Relaxed crystal structures

BiCdS2Br (C2/m), relaxed in PBE:
{"group": "C2/m", "cell": {"a": 13.266, "b": 4.066, "c": 9.691, "beta": 91.78}, "sites": [["Bi", "4i", 0.2832, 0, 0.1923], ["Cd", "2a", 0, 0, 0], ["Cd", "2c", 0, 0, 0.5], ["S", "4i", 0.0816, 0, 0.7586], ["S", "4i", 0.3553, 0, 0.9442], ["Br", "4i", 0.3632, 0, 0.568]]}

Cs3CdBr5 (I4/mcm), relaxed in PBE:
{"group": "I4/mcm", "cell": {"a": 9.869, "c": 16.179}, "sites": [["Cs", "4a", 0, 0, 0.25], ["Cs", "8h", 0.6614, 0.1614, 0], ["Cd", "4b", 0, 0.5, 0.25], ["Br", "4c", 0, 0, 0], ["Br", "16l", 0.148, 0.648, 0.1505]]}

Cs2CdI4 (P21/m), relaxed in PBE:
{"group": "P2_1/m", "cell": {"a": 8.529, "b": 8.61, "c": 10.922, "beta": 108.77}, "sites": [["Cs", "2e", 0.7754, 0.25, 0.5732], ["Cs", "2e", 0.7148, 0.25, 0.0486], ["Cd", "2e", 0.2883, 0.25, 0.207], ["I", "2e", 0.0861, 0.25, 0.3666], ["I", "2e", 0.1157, 0.25, 0.939], ["I", "4f", 0.5075, 0.9937, 0.2678]]}

Cs2CdBr4 (P21/m), relaxed in PBE:
{"group": "P2_1/m", "cell": {"a": 8.133, "b": 8.033, "c": 10.278, "beta": 108.79}, "sites": [["Cs", "2e", 0.7799, 0.25, 0.5719], ["Cs", "2e", 0.7119, 0.25, 0.0487], ["Cd", "2e", 0.2803, 0.25, 0.2065], ["Br", "2e", 0.0818, 0.25, 0.3635], ["Br", "2e", 0.1101, 0.25, 0.9414], ["Br", "4f", 0.4972, 0.9963, 0.2663]]}

TlCdBr3 (Pnma), relaxed in PBE:
{"group": "Pnma", "cell": {"a": 9.776, "b": 4.223, "c": 15.682}, "sites": [["Tl", "4c", 0.4621, 0.25, 0.8232], ["Cd", "4c", 0.1672, 0.25, 0.0523], ["Br", "4c", 0.2798, 0.25, 0.2101], ["Br", "4c", 0.1676, 0.25, 0.4917], ["Br", "4c", 0.0188, 0.25, 0.898]]}

Tl3CdCl5 (I4/mcm), relaxed in PBE:
{"group": "I4/mcm", "cell": {"a": 8.486, "c": 15.743}, "sites": [["Tl", "4a", 0, 0, 0.25], ["Tl", "8h", 0.6641, 0.1641, 0], ["Cd", "4b", 0, 0.5, 0.25], ["Cl", "4c", 0, 0, 0], ["Cl", "16l", 0.1621, 0.6621, 0.1516]]}

Tl2CdBrCl3 (P21/m), relaxed in PBE:
{"group": "P2_1/m", "cell": {"a": 7.648, "b": 7.581, "c": 9.016, "beta": 106.91}, "sites": [["Tl", "2e", 0.7381, 0.25, 0.5485], ["Tl", "2e", 0.7067, 0.25, 0.0459], ["Cd", "2e", 0.2456, 0.25, 0.1968], ["Cl", "2e", 0.0391, 0.25, 0.3622], ["Br", "2e", 0.064, 0.25, 0.9029], ["Cl", "4f", 0.4731, 1.0011, 0.2597]]}

Cs2CdBr4 (Ama2), relaxed in PBE:
{"group": "Ama2", "cell": {"a": 11.96, "b": 12.48, "c": 8.772}, "sites": [["Cs", "4a", 0, 0, 0], ["Cs", "4b", 0.25, 0.1855, 0.5553], ["Cd", "4b", 0.25, 0.277, 0.0421], ["Br", "4b", 0.25, 0.0869, 0.1799], ["Br", "4b", 0.25, 0.4232, 0.2602], ["Br", "8c", 0.0691, 0.2826, 0.8705]]}

Tl2CdBrCl3 (Ama2), relaxed in PBE:
{"group": "Ama2", "cell": {"a": 10.661, "b": 11.587, "c": 8.086}, "sites": [["Tl", "4a", 0, 0, 0], ["Tl", "4b", 0.25, 0.196, 0.5416], ["Cd", "4b", 0.25, 0.2717, 0.0305], ["Cl", "4b", 0.25, 0.0827, 0.1897], ["Br", "4b", 0.25, 0.4454, 0.2383], ["Cl", "8c", 0.0603, 0.2616, 0.8498]]}

Cs2CdBr4 (Fd-3m), relaxed in PBE:
{"group": "Fd-3m", "origin": 2, "cell": {"a": 13.804}, "sites": [["Cs", "16d", 0.5, 0.5, 0.5], ["Cd", "8a", 0.125, 0.125, 0.125], ["Br", "32e", 0.2363, 0.2363, 0.2363]]}

CsTlCdBr4 (Ama2), relaxed in PBE:
{"group": "Ama2", "cell": {"a": 12.408, "b": 12.084, "c": 8.269}, "sites": [["Cs", "4a", 0, 0, 0], ["Tl", "4b", 0.25, 0.1853, 0.5552], ["Cd", "4b", 0.25, 0.2853, 0.0165], ["Br", "4b", 0.25, 0.0967, 0.1804], ["Br", "4b", 0.25, 0.4461, 0.2317], ["Br", "8c", 0.0784, 0.2803, 0.8269]]}
